Relaxed crystal structures

La2Cu2O2SeS (P4mm), relaxed in HSE06:
{"group": "P4mm", "cell": {"a": 4.022, "c": 8.719}, "sites": [["La", "1a", 0, 0, 0], ["La", "1b", 0.5, 0.5, 0.2838], ["Cu", "2c", 0.5, 0, 0.6584], ["O", "2c", 0.5, 0, 0.1415], ["Se", "1a", 0, 0, 0.4802], ["S", "1b", 0.5, 0.5, 0.8106]]}

FrLaO2 (R3m), relaxed in HSE06:
{"group": "R3m", "cell": {"a": 3.774, "c": 21.275}, "sites": [["La", "3a", 0, 0, 0], ["Fr", "3a", 0, 0, 0.1703], ["O", "3a", 0, 0, 0.386], ["O", "3a", 0, 0, 0.6091]]}

FrLaO2 (R-3m), relaxed in HSE06:
{"group": "R-3m", "cell": {"a": 3.785, "c": 21.073}, "sites": [["Fr", "3a", 0, 0, 0], ["La", "3b", 0, 0, 0.5], ["O", "6c", 0, 0, 0.2218]]}
